Computed properties of BaSr2Bi2 (P-3m1)

BaSr2Bi2 was derived from BaSr2Sb2 (P-3m1; itself a constructed crystal) by replacing Sb by Bi.

Method
Structure relaxed by PBEsol in our DFT code. Also run on that structure: the hybrid HSE06 (our DFT code).

Computing times, on virtual CPUs of a shared AMD EPYC server
Method | k-points | One run
PBEsol (our DFT code) | 5×5×4 | 14 s on 1 CPU
mTASK (VASP) | 5×5×4 | not given
GLLB-SC (GPAW) | 5×5×4 | not given
B1WC (VASP) | 3×3×2 | not given
HSE06 (our DFT code) | 3×3×2 | 28 s on 1 CPU
One run is the wall time to compute the 5-atom cell from scratch, at fixed geometry with those k-points, plus any analysis of its bands, orbitals and charges, which differs between methods.

Spin-orbit coupling is left out of the properties listed below, though the crystal holds Bi. For the thermal conductivity, force constants were fitted to randomly displaced supercells, with k-meshes of their own, for the phonons' Boltzmann equation with three-phonon, four-phonon and isotope scattering. The crystal is perfect, ordered and at its 0 K volume, and conduction and scattering by electrons are left out. With PBEsol, half of about 90 measured crystals came within a fifth and nine in ten within a factor of 1.7, not counting the softest and most anharmonic, for which no value is given. Heat that tunnels between modes is added, by Wigner's formula. A random alloy can conduct several times less than an ordered one, and tens of times less if its masses differ widely.

Structure
The crystal is trigonal (P-3m1). Its primitive cell in fractional coordinates:
a, b, c = 5.712, 5.712, 7.27 Å; α, β, γ = 90°, 90°, 120°
Sr 0.3333 0.6667 0.3192
Sr 0.6667 0.3333 0.6808
Bi 0.3333 0.6667 0.7845
Bi 0.6667 0.3333 0.2155
Ba 0 0 0

Properties
Method | Band gap (eV) | Formation energy (eV/atom) | Volume per atom (Å³) | Mean lattice thermal conductivity at 300 K (W/(m K))
PBEsol | 0.45 | −0.932 | 41.09 | 1.22
HSE06 | 0.90 | n/a | n/a | n/a

In PBEsol the gap is nearly direct; the valence edge is mainly Bi p; the conduction edge is mainly Sr d and Ba d. mTASK in the program VASP disagrees on the band gap, giving 1.60 eV. GLLB-SC in the program GPAW disagrees on the band gap, giving 1.26 eV. r2SCAN+D3(BJ) in the program VASP has no result, as it relaxes the parent to another structure. The machine-learned potential PET-OMat-S has no result, as it relaxes the parent to another structure. The cohesive energies that follow leave out zero-point motion and spin-orbit coupling. Auxiliary-field quantum Monte Carlo (AFQMC, in our DFT code with VASP) gives a cohesive energy of 3.11 ± 0.14 eV/atom at the PBEsol geometry, while PBEsol gives 3.24, r2SCAN gives 3.15, Hartree-Fock gives 1.74 and the RPA on Hartree-Fock's orbitals gives 2.90.

Stability
At 0 K, PBEsol finds no imaginary vibration at the zone centre.